Relaxed structures: Im-3m Li(100) on Pm-3m BaMoO3(100)

5 cells of Li(100) on 4 of BaMoO3(100), with [012] along [010]; the film is strained by +3.8% and +3.8% in the plane and −4.9% along its normal. The learned potential PET-MAD placed the film on the substrate, for up to three pairs of terminations. DFT then relaxed up to 6 Å on each side of the interface, with the rest of the substrate held and the rest of the film rigid, and the same atoms of each slab alone.

The interface (Ba12Li35Mo12O36), relaxed in r2SCAN+rVV10:
95
Lattice="8.0599 0 0 0 8.0599 0 0 0 33.6" pbc="T T F"
O 2.015 2.011 6.567
O 6.045 2.011 6.567
Ba 0.002 4.027 6.649
Ba 4.032 4.027 6.649
O 2.015 6.041 6.567
O 6.045 6.041 6.567
Ba 0.002 8.057 6.649
Ba 4.032 8.057 6.649
O 0.001 2.013 8.56
Mo 2.015 2.013 8.577
O 4.031 2.013 8.56
Mo 6.045 2.013 8.577
O 2.018 4.027 8.559
O 6.048 4.027 8.559
O 0.001 6.043 8.56
Mo 2.015 6.042 8.577
O 4.031 6.043 8.56
Mo 6.045 6.042 8.577
O 2.018 8.057 8.559
O 6.048 8.057 8.559
O 2.017 2.016 10.612
O 6.047 2.016 10.612
Ba 4.027 4.026 10.615
Ba 8.057 4.026 10.615
O 2.017 6.046 10.612
O 6.047 6.046 10.612
Ba 4.027 8.056 10.615
Ba 8.057 8.056 10.615
O 2.01 0.005 12.621
O 6.049 0.004 12.62
O 0 2.023 12.633
Mo 2.006 2.025 12.627
O 4.03 2.019 12.619
Mo 6.054 2.024 12.63
O 2.011 4.025 12.632
O 6.048 4.024 12.636
O -0.001 6.04 12.64
Mo 2.006 6.037 12.63
O 4.031 6.04 12.617
Mo 6.053 6.034 12.633
Ba 0 0.036 14.611
Ba 4.03 0.023 14.599
O 2.034 1.994 14.634
O 6.027 1.989 14.636
Ba 4.026 4.008 14.615
O 2.035 6.051 14.618
O 6.026 6.056 14.625
Ba -0.001 3.994 14.801
O 8.051 6.109 16.715
O 6.023 4.016 16.816
O 2.055 4.059 16.81
Mo 6.053 6.04 16.778
Mo 1.978 6.09 16.782
O 2.014 0.033 16.921
O 0.013 1.957 16.869
Mo 2.021 2.053 16.938
O 4.016 6.069 16.852
O 6.035 8.045 16.929
O 4.044 2.027 16.983
Mo 6.072 1.998 16.955
Li 4.022 0.043 17.465
Li 4.079 4.01 17.479
Li 8.018 7.907 17.507
Li 0.053 2.082 18.75
Li 6.522 4.178 18.651
Li 1.704 4.26 18.664
Li 3.918 6.02 18.827
Li 1.937 0.042 18.928
Li 4.101 2.068 19.008
Li 6.033 7.801 18.982
Li 0.196 6.187 20.276
Li 6.412 1.713 20.593
Li 1.96 2.591 20.616
Li 5.007 4.554 20.825
Li 3.604 7.807 20.966
Li 1.012 0.517 22.311
Li 4.236 2.128 22.311
Li 7.46 3.74 22.311
Li 2.624 5.352 22.311
Li 5.848 6.964 22.311
Li 6.652 1.325 23.922
Li 1.816 2.937 23.922
Li 5.04 4.549 23.922
Li 0.204 6.161 23.922
Li 3.428 7.773 23.922
Li 1.01 0.525 25.494
Li 4.234 2.137 25.494
Li 7.458 3.749 25.494
Li 2.622 5.361 25.494
Li 5.846 6.973 25.494
Li 6.648 1.332 27.242
Li 1.812 2.944 27.242
Li 5.036 4.556 27.242
Li 0.2 6.168 27.242
Li 3.424 7.78 27.242

The strained slab of Im-3m Li(100) alone (Li35), relaxed in r2SCAN+rVV10:
35
Lattice="8.0599 0 0 0 8.0599 0 0 0 23.04" pbc="T T F"
Li 6.71 1.338 6.579
Li 1.875 2.95 6.579
Li 5.098 4.562 6.579
Li 0.263 6.174 6.579
Li 3.486 7.786 6.579
Li 1.07 0.53 8.284
Li 4.294 2.142 8.284
Li 7.518 3.754 8.284
Li 2.682 5.366 8.284
Li 5.906 6.978 8.284
Li 6.713 1.334 9.857
Li 1.877 2.946 9.857
Li 5.101 4.558 9.857
Li 0.265 6.17 9.857
Li 3.489 7.782 9.857
Li 1.073 0.525 11.521
Li 4.296 2.137 11.521
Li 7.52 3.749 11.521
Li 2.684 5.361 11.521
Li 5.908 6.973 11.521
Li 6.713 1.333 13.132
Li 1.877 2.945 13.132
Li 5.101 4.557 13.132
Li 0.265 6.169 13.132
Li 3.489 7.781 13.132
Li 1.07 0.533 14.704
Li 4.294 2.145 14.704
Li 7.518 3.757 14.704
Li 2.682 5.369 14.704
Li 5.906 6.981 14.704
Li 6.709 1.34 16.452
Li 1.873 2.952 16.452
Li 5.097 4.564 16.452
Li 0.261 6.176 16.452
Li 3.485 7.788 16.452

The interface (Ba12Li35Mo12O36), relaxed in r2SCAN+rVV10:
95
Lattice="8.0599 0 0 0 8.0599 0 0 0 35.84" pbc="T T F"
O 0.001 2.014 6.875
O 4.03 2.014 6.875
O 2.017 4.027 6.873
O 6.047 4.027 6.873
O 0.001 6.044 6.875
O 4.03 6.044 6.875
O 2.017 8.057 6.873
O 6.047 8.057 6.873
Mo 2.016 2.017 6.96
Mo 6.046 2.017 6.96
Mo 2.016 6.047 6.96
Mo 6.046 6.047 6.96
Ba 4.028 4.029 8.829
Ba 8.058 4.029 8.829
Ba 4.028 8.059 8.829
Ba 8.058 8.059 8.829
O 2.017 2.012 8.893
O 6.047 2.012 8.893
O 2.017 6.042 8.893
O 6.047 6.042 8.893
O 2.018 -0.001 10.91
O 6.048 -0.001 10.91
O 0.001 2.014 10.911
Mo 2.015 2.015 10.922
O 4.031 2.014 10.911
Mo 6.045 2.015 10.922
O 2.018 4.029 10.91
O 6.048 4.029 10.91
O 0.001 6.044 10.911
Mo 2.015 6.045 10.922
O 4.031 6.044 10.911
Mo 6.045 6.045 10.922
Ba 0.001 -0.001 12.918
Ba 4.03 0 12.919
O 2.014 2.012 12.888
O 6.047 2.013 12.888
Ba 0 4.03 12.919
Ba 4.03 4.029 12.915
O 2.013 6.046 12.888
O 6.047 6.046 12.888
O 2.013 4.026 14.948
O 6.047 4.033 14.948
O 4.026 6.046 14.946
O 6.041 0.003 14.957
O 0.004 2.017 14.956
Mo 2.018 2.011 14.957
O 4.034 2.012 14.951
Mo 6.049 2.018 14.956
Mo 2.013 6.04 14.956
Mo 6.04 6.049 14.955
O 8.056 6.041 14.959
O 2.018 8.056 14.959
Ba 4.028 0.003 16.923
Ba 4.032 4.024 16.875
Ba 8.059 4.034 16.919
Ba 0 8.058 16.887
O 2.041 2.012 17.015
O 6.055 2.045 17.011
O 2.018 6.009 17.01
O 6.003 6.049 17.008
Li 2.131 1.929 18.849
Li 6.149 2.147 18.841
Li 1.946 5.895 18.839
Li 5.879 6.122 18.835
Li 7.994 7.839 20.294
Li 4.046 3.943 20.678
Li 7.446 5.136 20.891
Li 5.365 0.601 20.963
Li 0.531 2.433 21.024
Li 2.652 7.489 20.974
Li 1.747 4.937 22.37
Li 5.029 6.235 22.366
Li 3.05 1.739 22.479
Li 6.256 2.989 22.5
Li 8.034 7.982 22.837
Li 5.618 0.745 24.203
Li 0.782 2.357 24.203
Li 4.006 3.968 24.203
Li 7.23 5.58 24.203
Li 2.394 7.192 24.203
Li 3.198 1.553 25.814
Li 6.422 3.165 25.814
Li 1.586 4.777 25.814
Li 4.81 6.389 25.814
Li 8.034 8.001 25.814
Li 5.616 0.753 27.386
Li 0.78 2.365 27.386
Li 4.004 3.977 27.386
Li 7.228 5.589 27.386
Li 2.392 7.201 27.386
Li 3.195 1.56 29.133
Li 6.418 3.172 29.133
Li 1.583 4.784 29.133
Li 4.807 6.396 29.133
Li 8.03 8.008 29.133
